Relaxed point defects in Ag2CdSiTe4 (I-4)

Each is one defect in a periodic cell, named by the atoms that it adds and removes. Nearby atoms may have rearranged, and its site needn't be the most stable one. Unless it was free, the lattice is the bulk crystal's, which may come from another functional.

One Si vacancy (Ag16Cd8Si7Te32), relaxed in r2SCAN+rVV10:
63
Lattice="-12.7388 0 0 -12.7388 -12.7388 0 6.3694 6.3694 12.2331" pbc="T T T"
Cd -22.276 -9.656 0.012
Cd -15.94 -9.453 0.012
Ag -6.52 -6.263 0.006
Ag -6.219 -0.107 0.006
Cd -9.369 -3.284 0.091
Cd -3.37 -3.085 0.091
Te -17.423 -11.264 1.587
Te -8.054 -7.844 1.587
Te -11.07 -4.912 1.574
Te -1.668 -1.457 1.574
Te -23.817 -11.306 1.689
Te -14.399 -7.802 1.689
Te -17.416 -5.011 1.658
Te -8.061 -1.358 1.658
Si -9.554 -6.359 2.993
Ag -6.369 -3.185 2.992
Si -3.185 -0.01 2.993
Ag -19.108 -9.554 3.06
Ag -12.739 -9.554 3.122
Si -15.914 -6.366 3.124
Ag -12.739 -3.185 3.058
Si -9.564 -0.003 3.124
Te -8.12 -4.844 4.429
Te -4.619 -1.526 4.429
Te -17.397 -7.867 4.53
Te -10.91 -7.862 4.457
Te -14.467 -4.851 4.543
Te -11.011 -1.519 4.543
Te -8.08 1.497 4.53
Te -1.829 1.493 4.457
Cd -12.837 -6.554 6.023
Cd 0.098 0.184 6.023
Ag -15.817 -9.403 6.111
Cd -6.471 -6.386 6.106
Cd -6.268 0.016 6.106
Ag -9.66 3.034 6.111
Ag -9.625 -3.303 6.163
Ag -3.114 -3.067 6.163
Te -13.769 -8.574 7.643
Te 1.031 2.205 7.643
Te -20.675 -8.165 7.738
Te -11.348 -4.743 7.733
Te -4.908 -4.585 7.655
Te -7.831 -1.785 7.655
Te -14.129 -1.626 7.733
Te -4.802 1.795 7.738
Ag -9.327 -6.122 8.982
Ag -3.412 -0.248 8.982
Si -12.739 -3.185 9.166
Si -6.369 -3.185 9.176
Si -6.369 3.185 9.183
Ag -16.171 -6.142 9.37
Ag -9.307 -0.227 9.37
Te -14.128 -4.751 10.612
Te -11.35 -1.619 10.612
Te -7.927 1.795 10.618
Te -4.812 4.575 10.618
Te -7.77 -4.646 10.698
Te -4.969 -1.723 10.698
Te -0.978 2.152 10.703
Te 0.978 4.217 10.703
Ag -6.486 0.072 12.189
Ag -6.253 6.297 12.189
